Relaxed structures from a DFT study of these cases:
- rutile TiO2 with 1 La for Ti and 1 interstitial H in 8 formula units; lowest arrangement found, stress-free
- anatase TiO2 with 1 La for Ti and 1 interstitial H in 8 formula units; lowest arrangement found, stress-free

They can include metastable forms, forms that only their symmetry keeps from distorting, and reference structures, such as a clean host or a free molecule. Many lattices were held, and may come from another functional. Learned potentials proposed many of the starting structures, and made any amorphous part.

A crystal, started in the rutile structure (1 H, 1 La, 16 O and 7 Ti atoms), loosely relaxed in PBEsol with the lattice free:
25
Lattice="5.3174 5.1853 0.099 4.5921 -4.46 -0.0041 -5.017 -0.43 -6.1103" pbc="T T T"
Ti -0.089 -4.567 -5.998
H 2.234 0.534 -5.875
O 1.794 1.419 -5.851
O 0.647 -1.214 -4.975
O -1.1 0.744 -4.863
Ti 2.256 -2.272 -4.712
O 4.167 1.302 -4.414
Ti 2.63 2.589 -4.364
O 1.29 3.986 -4.384
O 2.755 -1.42 -3.105
La 0.214 -0.036 -3.075
O 1.799 1.707 -3.009
O 1.234 -3.323 -2.895
Ti 5.245 0.656 -2.919
O 3.549 3.504 -2.942
O 5.711 -0.593 -1.553
Ti 2.248 -2.293 -1.501
O 4.02 1.2 -1.549
Ti 2.705 2.674 -1.536
O 3.705 -3.513 -1.226
O 0.859 -1.07 -1.079
Ti 4.475 -0.031 -0.101
O 1.668 1.496 -0.08
O 3.18 -1.263 -0.045
O 7.998 -0.945 0.004

A crystal, started in the rutile structure (1 H, 1 La, 16 O and 7 Ti atoms), loosely relaxed in PBEsol with the lattice free:
25
Lattice="5.35 5.2376 -0.1947 4.5879 -4.4778 -0.0118 -4.8346 -0.2614 -5.9941" pbc="T T T"
Ti 4.759 0.143 -6.046
O -1.725 -1.557 -5.733
O -0.569 1.274 -5.014
O 1.161 -0.679 -4.88
Ti 2.399 -2.14 -4.841
O 4.026 1.191 -4.492
Ti 2.783 2.702 -4.52
O 1.232 4.024 -4.474
H 1.469 -4.073 -3.483
O 1.915 -3.22 -3.261
La -0.144 0.126 -3.064
O 1.794 1.749 -3.08
O 3.596 3.556 -3.12
Ti 4.575 0.042 -3.023
O 3.311 -1.237 -2.837
O 5.893 -0.424 -1.71
O 4.177 1.313 -1.69
Ti 2.639 2.583 -1.717
Ti 2.455 -2.026 -1.213
O 0.862 -0.972 -1.195
O 3.71 -3.5 -1.04
O 8.25 -0.777 -0.217
Ti 5.452 0.796 -0.231
O 1.874 1.767 -0.17
O 6.73 2.049 -0.179

A crystal, started in the rutile structure (1 H, 1 La, 16 O and 7 Ti atoms), loosely relaxed in PBEsol with the lattice free:
25
Lattice="4.4585 4.6044 -0.0087 5.2099 -5.3557 -0.1125 -4.7553 0.308 -5.9916" pbc="T T T"
Ti 0.111 -0.124 -6.043
O -1.228 -1.39 -5.762
O 1.435 1.268 -5.656
Ti 3.114 -3.161 -4.757
O 3.999 0.345 -4.632
O -0.866 0.899 -4.596
O 0.698 3.85 -4.634
O 1.078 -0.915 -4.375
H 1.965 -0.481 -4.383
Ti 1.967 2.61 -4.441
O 1.914 -3.894 -3.517
O 3.682 -1.96 -3.409
Ti 4.858 -0.43 -3.244
Ti -0.037 0.052 -2.884
O 1.291 1.534 -2.934
O 3.034 3.291 -2.949
O 4.338 0.44 -1.654
O 4.257 -4.42 -1.579
La 2.302 -2.644 -1.645
O 0.869 -0.793 -1.549
Ti 1.914 2.629 -1.462
O 5.881 -1.452 -1.449
Ti 5.12 -5.248 -0.176
O 1.407 1.389 -0.09
O 3.153 3.128 -0.098

A crystal, started in the rutile structure (LaTi7HO16), loosely relaxed in PBEsol with the lattice free:
{"group": "Cm", "cell": {"a": 9.846, "b": 11.835, "c": 6.41, "beta": 128.81}, "sites": [["H", "2a", 0.1213, 0, 0.9164], ["La", "2a", 0.3035, 0.5, 0.3857], ["O", "2a", 0.0071, 0.5, 0.1178], ["O", "2a", 0.0675, 0, 0.1569], ["O", "2a", 0.1688, 0, 0.8189], ["O", "2a", 0.2511, 0.5, 0.9346], ["O", "4b", 0.0291, 0.2661, 0.132], ["O", "4b", 0.1901, 0.2599, 0.8285], ["O", "4b", 0.3514, 0.1186, 0.6676], ["O", "4b", 0.3799, 0.3544, 0.7006], ["O", "4b", 0.3799, 0.1179, 0.3166], ["O", "4b", 0.416, 0.3413, 0.3329], ["Ti", "2a", 0.3026, 0, 0.4278], ["Ti", "4b", 0.3664, 0.1278, 0.9919], ["Ti", "4b", 0.3876, 0.3689, 0.0049], ["Ti", "4b", 0.4516, 0.2385, 0.5818]]}

A crystal, started in the rutile structure (1 H, 1 La, 16 O and 7 Ti atoms), loosely relaxed in PBEsol with the lattice free:
25
Lattice="4.4412 4.6094 -0.017 5.2068 -5.3738 -0.1164 -4.7366 0.3167 -5.9941" pbc="T T T"
Ti 0.13 0.01 -6.057
O 1.364 1.47 -5.795
O -1.258 -1.199 -5.614
Ti 3.053 -3.111 -4.763
O 4.05 0.425 -4.82
O 1.13 -0.824 -4.571
H 2.064 -0.496 -4.529
O -0.878 1.058 -4.497
O 0.684 3.98 -4.499
Ti 1.901 2.679 -4.433
O 3.563 -1.733 -3.568
O 1.841 -3.717 -3.392
Ti 4.855 -0.291 -3.233
O 1.404 1.452 -3
O 3.14 3.187 -2.992
Ti 0.145 -0.125 -2.889
O 3.895 0.672 -1.718
O 4.414 -4.57 -1.65
La 2.999 -2.675 -1.56
O 5.388 -1.228 -1.555
O 1.061 -0.948 -1.629
Ti 2.613 1.941 -1.607
O 1.518 1.293 -0.151
O 3.236 3.065 -0.174
Ti -0.003 0.009 -0.041

A crystal, started in the rutile structure (1 H, 1 La, 16 O and 7 Ti atoms), relaxed in PBEsol with the lattice free:
25
Lattice="5.4119 5.3458 -0.005 4.5702 -4.4942 -0.007 -4.9833 -0.4271 -5.923" pbc="T T T"
O 3.325 -1.287 -5.834
O 1.739 1.77 -5.789
Ti 0.077 4.458 -5.795
H 2.067 0.85 -5.711
O -1.138 0.72 -4.851
O 0.901 -0.881 -4.75
Ti 2.156 -2.331 -4.558
O 4.14 1.266 -4.399
O 1.39 4.122 -4.379
Ti 2.932 2.884 -4.318
O 1.19 -3.185 -3.013
O 3.215 -1.803 -2.97
La 0.18 0.519 -2.973
Ti 5.366 0.84 -2.991
O 1.991 1.927 -2.993
O 3.785 3.693 -2.99
O 5.953 -0.336 -1.588
O 4.138 1.27 -1.579
Ti 2.248 -2.27 -1.454
Ti 2.765 2.721 -1.502
O 0.887 -0.962 -1.208
O 3.435 -3.772 -1.096
Ti 4.614 0.006 -0.17
O 1.8 1.897 -0.205
O 3.329 -1.309 -0.103

A crystal, started in the rutile structure (1 H, 1 La, 16 O and 7 Ti atoms), relaxed in r2SCAN+rVV10 with the lattice free:
25
Lattice="5.3514 5.2671 -0.003 4.5855 -4.4953 -0.0061 -4.9624 -0.3877 -5.9693" pbc="T T T"
O 3.318 -1.29 -5.883
H 2.058 0.816 -5.754
O 1.703 1.712 -5.831
Ti 0.058 4.45 -5.84
O -1.138 0.741 -4.886
O 0.894 -0.907 -4.796
Ti 2.166 -2.325 -4.591
O 4.123 1.239 -4.43
O 1.349 4.07 -4.414
Ti 2.905 2.843 -4.344
O 1.22 -3.192 -3.034
O 3.193 -1.749 -2.991
La 0.167 0.479 -2.997
Ti 5.328 0.765 -3.012
O 1.978 1.886 -3.012
O 3.75 3.663 -3.019
O 5.927 -0.389 -1.596
O 4.119 1.243 -1.593
Ti 2.259 -2.266 -1.465
Ti 2.723 2.67 -1.503
O 0.887 -0.977 -1.207
O 3.456 -3.751 -1.104
Ti 4.604 0.003 -0.171
O 1.769 1.839 -0.211
O 3.323 -1.309 -0.099

A crystal, started in the rutile structure (1 H, 1 La, 16 O and 7 Ti atoms), relaxed in LDA with the lattice free:
25
Lattice="5.3113 5.239 -0.0077 4.538 -4.4579 -0.0091 -4.9141 -0.3917 -5.8942" pbc="T T T"
O 1.697 1.725 -5.764
O -1.239 3.161 -5.808
Ti 0.07 4.407 -5.768
H 2.028 0.805 -5.661
O -1.139 0.715 -4.839
O 0.92 -0.856 -4.741
Ti 2.152 -2.31 -4.537
O 4.071 1.226 -4.384
O 1.358 4.061 -4.356
Ti 2.882 2.835 -4.303
O 1.185 -3.13 -2.996
O 3.209 -1.794 -2.962
La 0.154 0.488 -2.96
Ti 5.275 0.791 -2.981
O 1.954 1.883 -2.987
O 3.736 3.636 -2.972
O 5.888 -0.362 -1.591
O 4.068 1.227 -1.576
Ti 2.232 -2.257 -1.451
Ti 2.708 2.664 -1.493
O 0.894 -0.947 -1.195
O 3.403 -3.739 -1.085
Ti 4.574 -0.011 -0.177
O 1.739 1.849 -0.205
O 3.302 -1.317 -0.101
